Relaxed structures: MgRh3Zn2O8

One point defect at a time was put into MgRh3Zn2O8: O vacancy (next to 3 Rh and 1 Zn); O vacancy (next to 1 Mg, 2 Rh and 1 Zn). The perfect cell has 28 atoms. Its lattice was held, and the atoms relaxed.

A neutral O vacancy (next to 3 Rh and 1 Zn) in MgRh3Zn2O8 (R-3m), 28-atom cell, relaxed in r2SCAN:
27
Lattice="-6.0543 0 0 3.0271 -5.2432 0 0 3.4954 9.5502" pbc="T T T"
Zn -3.027 -1.748 0.705
O -3.027 -3.636 1.283
O -4.662 -0.804 1.283
O -1.392 -0.804 1.283
O 0 -3.495 1.361
Rh 0 -1.679 2.393
Rh -4.601 0.839 2.393
Rh -1.454 0.839 2.393
O -1.415 -2.679 3.488
O 1.415 -2.679 3.488
O -3.027 0.114 3.488
Zn -3.027 -1.748 4.071
Mg 0 -3.495 4.736
Zn 0 0 5.533
O 0 -1.878 6.022
O -4.428 0.939 6.022
O -1.626 0.939 6.022
O -3.027 -1.748 6.098
Rh -1.514 -2.621 7.158
Rh 1.514 -2.621 7.158
Rh -3.027 0 7.158
O -3.027 1.748 8.235
O -1.62 -0.935 8.283
O 1.62 -0.935 8.283
O 0 1.87 8.283
Zn 0 0 8.883
Mg -3.027 -1.748 9.527

A neutral O vacancy (next to 3 Rh and 1 Zn) in MgRh3Zn2O8 (R-3m), 28-atom cell, relaxed in PBEsol:
27
Lattice="-6.0508 0 0 3.0254 -5.2401 0 0 3.4934 9.4899" pbc="T T T"
Zn -3.025 -1.747 0.728
O -3.025 -3.637 1.302
O -4.663 -0.801 1.302
O -1.388 -0.801 1.302
O 0 -3.493 1.387
Rh 0 -1.676 2.405
Rh -4.599 0.838 2.405
Rh -1.452 0.838 2.405
O -1.413 -2.678 3.478
O 1.413 -2.678 3.478
O -3.025 0.115 3.478
Zn -3.025 -1.747 4.035
Mg 0 -3.493 4.727
Zn 0 0 5.264
O 0 -1.862 5.999
O -4.438 0.931 5.999
O -1.612 0.931 5.999
O -3.025 -1.747 6.067
Rh -1.513 -2.62 7.104
Rh 1.513 -2.62 7.104
Rh -3.025 0 7.104
O -1.624 -0.938 8.223
O 1.624 -0.938 8.223
O -3.025 1.747 8.17
O 0 1.876 8.223
Zn 0 0 8.79
Mg -3.025 -1.747 9.479

A neutral O vacancy (next to 1 Mg, 2 Rh and 1 Zn) in MgRh3Zn2O8 (R-3m), 28-atom cell, relaxed in r2SCAN:
27
Lattice="-6.0543 0 0 3.0271 -5.2432 0 0 3.4954 9.5502" pbc="T T T"
Zn -3.02 -1.752 0.728
O -3.035 -3.628 1.263
O -0.003 -3.494 1.322
O -4.647 -0.813 1.277
O -1.403 -0.8 1.263
Rh -1.521 -4.363 2.385
Rh 1.504 -4.364 2.39
Rh -0.009 -1.744 2.385
O -1.435 -2.667 3.486
O 1.382 -2.697 3.544
O -0.015 0.009 3.473
O -3.028 0.151 3.544
Zn -3.047 -1.736 4.084
Mg -0.086 -3.446 4.751
Zn 0.091 -0.052 5.468
O -0.025 -1.889 6.042
O -4.431 0.966 6.042
O -3.019 -1.753 6.085
Rh -2.969 0.057 7.152
Rh -1.534 2.543 7.152
Rh -4.553 2.629 7.181
O 1.651 -0.953 8.24
O -3.019 1.743 8.228
O -1.602 -0.926 8.28
O 0.001 1.85 8.28
Zn 0.04 -0.023 8.841
Mg -3.023 -1.75 9.537

A neutral O vacancy (next to 1 Mg, 2 Rh and 1 Zn) in MgRh3Zn2O8 (R-3m), 28-atom cell, relaxed in PBEsol:
27
Lattice="-6.0508 0 0 3.0254 -5.2401 0 0 3.4934 9.4899" pbc="T T T"
Zn -3.014 -1.753 0.728
O -3.031 -3.629 1.267
O -0.004 -3.491 1.322
O -4.646 -0.811 1.276
O -1.398 -0.801 1.267
Rh 1.508 -4.364 2.379
Rh -0.007 -1.738 2.38
Rh -4.549 0.875 2.38
O -1.424 -2.671 3.454
O 1.386 -2.691 3.493
O -0.023 0.013 3.451
O -3.028 0.146 3.493
Zn -3.042 -1.737 4.05
Mg -0.059 -3.459 4.743
Zn -0.211 0.122 5.64
O -0.016 -1.866 6.023
O -2.996 -1.764 6.045
O -4.442 0.947 6.023
Rh -2.93 0.05 7.063
Rh -1.509 2.512 7.063
Rh -4.525 2.613 7.123
O -2.985 1.723 8.134
O 1.683 -0.971 8.154
O -1.577 -0.933 8.203
O 0.019 1.832 8.203
Zn 0.08 -0.046 8.769
Mg -3.016 -1.752 9.46
